Relaxed structures from a DFT study of the midpoint of the slip by 1/6[11-2] on (111) in a random fcc Cu0.917Al0.083 alloy

They can include metastable forms and reference structures, such as a clean host or a free molecule. Learned potentials proposed many of the starting structures, and made any amorphous part.

The alloy (Al6Cu66), relaxed in r2SCAN with the slip held at 50% of its length:
72
Lattice="7.6341 -4.4075 0 0 8.8151 0 0.6362 0.3673 12.5129" pbc="T T T"
Cu 1.281 0.742 1.035
Cu 2.564 7.368 1.046
Cu 5.103 -1.482 1.073
Cu 7.631 -1.477 1.052
Cu 3.833 0.735 1.055
Cu 6.363 0.728 1.079
Cu 2.548 2.949 1.052
Cu 5.098 2.947 1.071
Cu 7.641 2.962 1.067
Cu 6.37 5.143 1.068
Al 1.278 5.157 1.052
Cu 3.836 5.152 1.058
Cu 7.625 -2.946 3.132
Cu 3.832 -0.741 3.126
Cu 6.36 -0.743 3.139
Al 2.546 1.464 3.121
Cu 5.101 1.471 3.136
Cu 7.622 1.474 3.145
Cu 1.253 3.674 3.138
Cu 3.826 3.687 3.129
Cu 6.358 3.671 3.142
Cu 2.551 5.897 3.133
Cu 5.098 5.876 3.138
Cu 1.263 8.076 3.128
Cu 6.36 -2.209 5.209
Cu 2.518 -0.027 5.188
Cu 5.096 -0.01 5.196
Cu 7.614 -0.006 5.218
Cu 1.252 2.19 5.219
Cu 3.826 2.205 5.202
Cu 6.354 2.201 5.214
Al 2.539 4.415 5.22
Cu 5.095 4.409 5.217
Cu 7.614 4.396 5.209
Cu 1.249 6.611 5.21
Cu 3.82 6.615 5.21
Al 3.763 0.697 7.23
Cu 5.087 -1.491 7.28
Cu 7.617 -1.472 7.293
Cu 1.232 0.718 7.283
Cu 6.342 0.727 7.293
Cu 2.522 2.934 7.294
Cu 5.076 2.93 7.299
Cu 7.613 2.932 7.277
Cu 1.253 5.133 7.292
Cu 3.817 5.134 7.304
Cu 6.35 5.144 7.279
Cu 2.515 7.314 7.286
Cu 7.655 1.464 9.345
Cu 6.363 3.704 9.348
Cu 7.633 -2.926 9.358
Cu 3.81 -0.753 9.355
Cu 6.364 -0.745 9.375
Cu 2.529 1.462 9.353
Al 5.108 1.479 9.438
Cu 1.271 3.67 9.355
Cu 3.804 3.673 9.374
Cu 2.547 5.866 9.359
Cu 5.088 5.875 9.367
Cu 1.263 8.077 9.358
Cu 4.476 -1.828 11.495
Cu 7.011 -1.841 11.503
Cu 5.752 0.344 11.538
Cu 0.661 0.393 11.487
Cu 3.21 0.39 11.48
Cu 1.921 2.585 11.482
Cu 4.453 2.602 11.533
Al 7.027 2.586 11.498
Cu 0.653 4.768 11.482
Cu 3.203 4.794 11.488
Cu 5.741 4.793 11.503
Cu 1.949 7.007 11.478

The alloy (Al6Cu66), relaxed in r2SCAN with the slip held at 50% of its length:
72
Lattice="7.6338 -4.4074 0 0 8.8148 0 -0.6362 0.3673 12.5209" pbc="T T T"
Cu 5.736 -3.301 1.186
Cu 1.929 -1.102 1.18
Cu 4.463 -1.101 1.185
Cu 6.985 -1.069 1.185
Cu 3.221 1.106 1.201
Cu 5.739 1.114 1.187
Cu 1.954 3.321 1.183
Cu 4.476 3.306 1.19
Cu 7.018 3.312 1.192
Cu 0.653 5.519 1.176
Cu 3.205 5.511 1.175
Al 0.677 1.161 1.289
Cu 4.452 -2.562 3.254
Cu 6.973 -2.558 3.285
Cu 3.191 -0.363 3.264
Cu 5.707 -0.349 3.27
Cu 1.945 1.841 3.31
Cu 4.467 1.847 3.27
Cu 7.004 1.839 3.26
Al 0.639 4.042 3.264
Cu 3.204 4.045 3.259
Cu 5.731 4.038 3.252
Cu 1.929 6.247 3.256
Cu 0.658 8.432 3.28
Cu 3.186 -1.826 5.33
Cu 5.714 -1.814 5.345
Cu 4.443 0.379 5.345
Cu 3.181 2.569 5.347
Cu 5.725 2.556 5.331
Cu 1.913 4.768 5.342
Cu 4.453 4.776 5.317
Al 7.003 4.766 5.342
Cu 0.648 6.958 5.343
Cu 1.92 0.361 5.36
Cu 6.987 0.369 5.357
Cu 0.634 2.575 5.372
Cu 5.728 -3.286 7.406
Cu 4.449 -1.082 7.424
Cu 6.989 -1.096 7.438
Cu 0.633 1.099 7.436
Cu 3.163 1.096 7.425
Cu 5.714 1.095 7.418
Cu 1.891 3.29 7.433
Cu 4.432 3.277 7.385
Cu 7.002 3.28 7.407
Cu 0.624 5.494 7.426
Al 3.178 5.51 7.419
Cu 1.903 7.711 7.426
Al 5.661 4.005 9.422
Cu 4.438 -2.556 9.508
Cu 6.981 -2.575 9.502
Cu 3.168 -0.371 9.501
Cu 5.716 -0.368 9.503
Cu 1.891 1.826 9.504
Cu 4.424 1.807 9.494
Cu 6.99 1.814 9.49
Cu 0.617 4.029 9.509
Cu 3.141 4.02 9.506
Cu 1.895 6.237 9.505
Cu 0.627 8.431 9.495
Cu 3.176 -1.829 11.578
Cu 5.718 -1.82 11.581
Cu 1.93 0.37 11.573
Cu 4.452 0.37 11.582
Cu 6.991 0.372 11.569
Cu 0.632 2.574 11.588
Cu 3.178 2.574 11.582
Cu 5.719 2.568 11.569
Cu 1.9 4.777 11.572
Cu 4.437 4.78 11.571
Al 7.019 4.757 11.575
Cu 0.648 6.958 11.57

The alloy (Al6Cu66), relaxed in r2SCAN with the slip held at 50% of its length:
72
Lattice="7.6338 -4.4074 0 0 8.8148 0 0 -0.7346 12.5186" pbc="T T T"
Cu 6.376 -3.662 1.123
Cu 2.572 -1.485 1.124
Cu 5.095 -1.462 1.117
Cu 7.63 -1.441 1.111
Cu 3.849 0.743 1.129
Cu 6.366 0.747 1.111
Cu 2.582 2.979 1.098
Cu 5.108 2.95 1.108
Cu 1.283 5.146 1.113
Cu 3.841 5.156 1.106
Cu 0.015 7.34 1.123
Al 1.338 0.765 1.205
Cu 3.832 2.938 3.242
Cu 6.356 2.933 3.236
Cu 5.088 5.147 3.242
Cu 0.003 5.162 3.24
Cu 2.566 5.156 3.238
Cu 1.292 7.349 3.245
Cu 7.61 -3.669 3.273
Cu 3.836 -1.47 3.26
Cu 6.353 -1.453 3.253
Cu 2.582 0.719 3.307
Cu 5.104 0.738 3.255
Al 1.277 2.951 3.252
Cu 6.349 -2.917 5.332
Cu 2.559 -0.746 5.348
Cu 5.082 -0.724 5.336
Cu 7.623 -0.728 5.339
Cu 3.819 1.465 5.334
Cu 6.359 1.455 5.315
Cu 2.548 3.668 5.325
Cu 5.087 3.674 5.306
Cu 1.285 5.862 5.318
Cu 3.821 5.883 5.319
Al 0.004 8.071 5.322
Cu 1.27 1.473 5.351
Cu 5.083 -2.186 7.409
Cu 7.627 -2.195 7.418
Cu 1.269 -0.003 7.415
Cu 3.8 -0.008 7.413
Cu 6.35 -0.007 7.403
Cu 2.528 2.187 7.415
Cu 5.067 2.176 7.37
Cu 1.261 4.394 7.409
Al 3.813 4.407 7.405
Cu 6.364 4.428 7.39
Cu 0.005 6.587 7.386
Cu 2.538 6.609 7.414
Al 6.3 2.901 9.401
Cu 7.619 -3.674 9.482
Cu 3.802 -1.474 9.491
Cu 6.352 -1.47 9.484
Cu 2.526 0.72 9.487
Cu 5.062 0.705 9.477
Cu 7.627 0.712 9.476
Cu 1.256 2.928 9.493
Cu 3.778 2.918 9.491
Cu 2.529 5.138 9.496
Cu 5.074 5.156 9.489
Cu 1.257 7.332 9.482
Cu 6.358 1.462 11.548
Cu 6.351 -2.919 11.561
Cu 2.554 -0.738 11.572
Cu 5.091 -0.737 11.559
Cu 7.632 -0.731 11.554
Cu 1.276 1.476 11.57
Cu 3.819 1.462 11.558
Cu 2.544 3.68 11.556
Cu 5.079 3.674 11.552
Al 7.631 3.673 11.567
Cu 1.279 5.862 11.565
Cu 3.818 5.879 11.561

The alloy (Al6Cu66), relaxed in r2SCAN with the slip held at 50% of its length:
72
Lattice="7.6338 -4.4074 0 0 8.8148 0 0.6362 0.3673 12.5157" pbc="T T T"
Cu 5.09 -1.46 1.094
Cu 7.633 -1.446 1.109
Cu 3.856 0.747 1.116
Cu 6.372 0.744 1.092
Cu 5.113 2.946 1.095
Cu 7.652 2.939 1.101
Cu 2.582 2.962 1.108
Cu 1.284 5.148 1.095
Cu 3.832 5.15 1.091
Cu 6.367 5.155 1.097
Cu 2.568 7.342 1.104
Al 1.34 0.772 1.203
Cu 7.594 -2.938 3.189
Cu 3.818 -0.72 3.184
Cu 6.337 -0.725 3.171
Cu 5.118 1.485 3.176
Cu 7.641 1.456 3.169
Al 1.28 3.674 3.211
Cu 3.861 3.689 3.169
Cu 6.377 3.673 3.163
Cu 2.563 5.884 3.167
Cu 5.079 5.895 3.154
Cu 1.277 8.047 3.187
Cu 2.588 1.486 3.25
Cu 4.465 -1.833 5.294
Cu 7 -1.809 5.308
Al 0.651 0.363 5.301
Cu 3.202 0.353 5.349
Cu 5.719 0.377 5.315
Cu 4.434 2.555 5.297
Cu 6.991 2.558 5.29
Cu 0.629 4.796 5.344
Cu 3.167 4.76 5.3
Cu 5.716 4.774 5.269
Cu 1.929 6.966 5.316
Cu 1.906 2.577 5.37
Cu 5.7 3.278 7.335
Cu 6.998 -3.286 7.362
Cu 3.179 -1.107 7.405
Cu 5.721 -1.083 7.39
Cu 1.906 1.095 7.407
Cu 4.44 1.096 7.402
Cu 6.985 1.099 7.391
Cu 0.625 3.316 7.413
Cu 3.167 3.291 7.409
Cu 1.9 5.497 7.403
Al 4.446 5.505 7.373
Cu 0.639 7.688 7.366
Al 6.937 4.004 9.374
Cu 5.71 -2.557 9.465
Cu 1.894 -0.383 9.465
Cu 4.438 -0.374 9.476
Cu 6.987 -0.367 9.472
Cu 0.619 1.834 9.466
Cu 3.164 1.823 9.476
Cu 5.698 1.81 9.463
Cu 1.891 4.029 9.48
Cu 4.416 4.021 9.474
Cu 0.628 6.221 9.46
Cu 3.169 6.236 9.479
Cu 4.452 -1.838 11.545
Cu 6.988 -1.814 11.543
Al 0.636 0.372 11.545
Cu 5.724 0.367 11.543
Cu 4.455 2.567 11.547
Cu 6.997 2.564 11.531
Cu 0.636 4.776 11.54
Cu 3.179 4.773 11.546
Cu 5.717 4.777 11.532
Cu 1.917 6.962 11.542
Cu 3.188 0.365 11.554
Cu 1.91 2.58 11.555

The alloy (Al6Cu66), relaxed in r2SCAN with the slip held at 50% of its length:
72
Lattice="7.6338 -4.4074 0 0 8.8148 0 -0.6362 0.3673 12.5175" pbc="T T T"
Cu 6.369 -3.66 1.091
Cu 2.567 -1.474 1.096
Cu 5.094 -1.462 1.083
Cu 3.857 0.744 1.09
Cu 6.376 0.745 1.078
Cu 5.11 2.947 1.086
Cu -0.003 2.957 1.08
Cu 2.581 2.962 1.077
Cu 1.283 5.153 1.077
Cu 3.833 5.151 1.081
Cu 0.018 7.353 1.096
Al 1.337 0.768 1.171
Cu 5.088 -2.928 3.153
Cu 3.829 -0.728 3.162
Cu 6.351 -0.72 3.154
Cu -0.016 1.476 3.181
Cu 2.582 1.475 3.198
Cu 5.107 1.478 3.154
Al 1.271 3.677 3.168
Cu 3.84 3.675 3.154
Cu 6.363 3.676 3.161
Cu 0.002 5.884 3.161
Cu 2.559 5.879 3.161
Cu 1.289 8.064 3.193
Cu 3.825 -2.193 5.223
Cu 6.354 -2.174 5.231
Cu 5.084 0.011 5.23
Cu 3.827 2.189 5.233
Cu 6.352 2.201 5.233
Cu 2.556 4.385 5.24
Cu 5.077 4.416 5.222
Al -0.001 0.001 5.26
Cu 2.56 -0.008 5.253
Cu 1.276 2.201 5.266
Cu -0.017 4.413 5.254
Cu 1.281 6.587 5.259
Cu 5.739 -3.298 7.343
Cu 4.422 3.279 7.336
Cu 1.896 -1.092 7.385
Cu 4.455 -1.091 7.367
Cu 6.991 -1.098 7.383
Cu 0.634 1.108 7.397
Cu 3.167 1.098 7.376
Cu 5.718 1.091 7.367
Cu 1.892 3.296 7.389
Cu 7 3.271 7.366
Cu 0.622 5.494 7.392
Al 3.172 5.516 7.364
Cu 6.982 -2.57 9.448
Cu 4.426 1.804 9.446
Al 5.662 4.002 9.363
Cu 4.44 -2.559 9.45
Cu 3.168 -0.374 9.456
Cu 5.716 -0.369 9.452
Cu 1.896 1.823 9.459
Cu 6.987 1.812 9.453
Cu 0.618 4.029 9.462
Cu 3.141 4.024 9.461
Cu 1.893 6.241 9.461
Cu 0.619 8.435 9.454
Al 6.995 -4.036 11.528
Cu 3.179 -1.836 11.531
Cu 5.714 -1.817 11.525
Cu 1.917 0.365 11.538
Cu 4.455 0.364 11.527
Cu 6.998 0.368 11.523
Cu 0.642 2.578 11.534
Cu 3.185 2.567 11.528
Cu 5.722 2.563 11.522
Cu 1.906 4.778 11.528
Cu 4.445 4.776 11.522
Cu 0.643 6.965 11.531

The alloy (Al6Cu66), relaxed in r2SCAN with the slip held at 50% of its length:
72
Lattice="7.6338 -4.4074 0 0 8.8148 0 0 -0.7346 12.5182" pbc="T T T"
Cu 6.37 -3.66 1.076
Cu 2.568 -1.472 1.081
Cu 5.093 -1.462 1.075
Cu 7.629 -1.448 1.07
Cu 3.856 0.745 1.075
Cu 6.374 0.744 1.064
Cu 5.111 2.944 1.065
Cu 2.581 2.962 1.058
Cu 3.835 5.149 1.062
Cu 1.288 5.154 1.059
Cu 0.016 7.352 1.071
Al 1.333 0.769 1.151
Cu 5.087 -2.926 3.139
Cu 5.105 1.478 3.143
Cu 3.841 3.679 3.134
Cu 6.365 3.674 3.138
Cu 0.004 5.879 3.138
Cu 2.566 5.881 3.143
Cu 7.615 -2.931 3.17
Cu 1.289 -0.752 3.165
Cu 3.827 -0.727 3.154
Cu 6.347 -0.724 3.153
Cu 2.579 1.476 3.182
Al 1.275 3.679 3.15
Cu 3.821 -2.189 5.217
Cu 6.347 -2.19 5.239
Al 0.001 -0.006 5.236
Cu 2.556 -0.001 5.235
Cu 5.086 0.013 5.229
Cu 7.621 -0.002 5.244
Cu 1.269 2.206 5.248
Cu 3.818 2.2 5.217
Cu 6.364 2.189 5.203
Cu 2.552 4.4 5.225
Cu 5.084 4.416 5.198
Cu 1.287 6.587 5.219
Cu 5.061 2.929 7.237
Cu 6.354 -3.681 7.319
Cu 2.539 -1.461 7.3
Cu 7.622 -1.477 7.321
Cu 5.09 -1.449 7.309
Cu 1.271 0.732 7.318
Cu 3.806 0.733 7.303
Cu 6.352 0.737 7.311
Cu 2.526 2.918 7.301
Cu 1.265 5.119 7.311
Al 3.807 5.155 7.313
Cu 0.014 7.318 7.272
Al 6.301 2.887 9.335
Cu 7.622 -3.661 9.44
Cu 3.797 -1.485 9.438
Cu 6.35 -1.47 9.445
Cu 2.53 0.729 9.437
Cu 5.054 0.691 9.44
Cu 7.626 0.708 9.438
Cu 1.26 2.932 9.441
Cu 3.789 2.932 9.422
Cu 1.252 7.342 9.425
Cu 2.525 5.137 9.459
Cu 5.076 5.15 9.462
Cu 6.351 -2.919 11.519
Cu 2.554 -0.734 11.518
Cu 5.089 -0.742 11.517
Cu 1.277 1.478 11.52
Cu 3.821 1.468 11.507
Cu 6.358 1.458 11.499
Cu 0.003 3.674 11.514
Cu 2.546 3.674 11.508
Cu 5.081 3.67 11.506
Al 7.627 3.677 11.502
Cu 1.279 5.868 11.515
Cu 3.813 5.878 11.527

The alloy (Al6Cu66), relaxed in r2SCAN with the slip held at 50% of its length:
72
Lattice="7.6338 -4.4074 0 0 8.8148 0 0.6362 0.3673 12.5121" pbc="T T T"
Cu 7.629 -1.449 1.048
Cu 1.282 5.16 1.046
Cu 6.374 5.152 1.047
Cu 5.1 -1.467 1.058
Cu 3.86 0.743 1.068
Cu 6.376 0.739 1.064
Al 1.325 0.765 1.112
Cu 5.107 2.942 1.066
Cu 2.582 2.963 1.05
Cu 7.654 2.952 1.05
Cu 3.829 5.154 1.064
Cu 2.571 7.344 1.067
Cu 7.618 -2.931 3.14
Cu 3.83 -0.731 3.138
Cu 6.349 -0.723 3.136
Cu 5.103 1.478 3.141
Cu 7.636 1.48 3.126
Al 1.273 3.68 3.13
Cu 3.837 3.677 3.135
Cu 6.366 3.674 3.121
Cu 2.56 5.881 3.132
Cu 5.091 5.882 3.123
Cu 1.292 8.068 3.143
Cu 2.578 1.473 3.163
Cu 6.351 -2.188 5.209
Cu 2.559 -0.003 5.219
Cu 5.082 0.008 5.213
Cu 7.622 0.006 5.217
Cu 1.275 2.207 5.227
Cu 3.823 2.202 5.222
Cu 6.358 2.194 5.203
Cu 2.546 4.401 5.215
Cu 5.088 4.405 5.195
Al 7.638 4.4 5.211
Cu 1.28 6.595 5.21
Cu 3.821 6.617 5.194
Cu 5.084 -1.457 7.285
Cu 7.626 -1.456 7.28
Cu 1.273 0.732 7.291
Cu 3.802 0.726 7.293
Cu 6.347 0.728 7.279
Cu 2.529 2.921 7.298
Cu 5.079 2.917 7.284
Cu 7.628 2.916 7.281
Cu 1.254 5.132 7.289
Al 3.813 5.141 7.292
Cu 6.361 5.153 7.283
Cu 2.543 7.341 7.278
Cu 7.617 -2.916 9.323
Cu 1.27 8.049 9.324
Cu 3.802 -0.75 9.369
Cu 6.347 -0.733 9.352
Cu 2.523 1.449 9.375
Cu 5.059 1.439 9.36
Cu 7.612 1.447 9.361
Cu 3.776 3.65 9.378
Cu 1.251 3.666 9.366
Al 6.333 3.657 9.372
Cu 2.519 5.862 9.366
Cu 5.074 5.886 9.381
Al 0.611 0.359 11.419
Cu 4.453 -1.831 11.509
Cu 6.989 -1.827 11.476
Cu 3.197 0.371 11.507
Cu 5.732 0.358 11.497
Cu 7.001 2.544 11.517
Cu 1.916 2.584 11.498
Cu 4.465 2.568 11.492
Cu 0.642 4.778 11.491
Cu 3.175 4.784 11.497
Cu 5.696 4.78 11.521
Cu 1.922 6.981 11.485
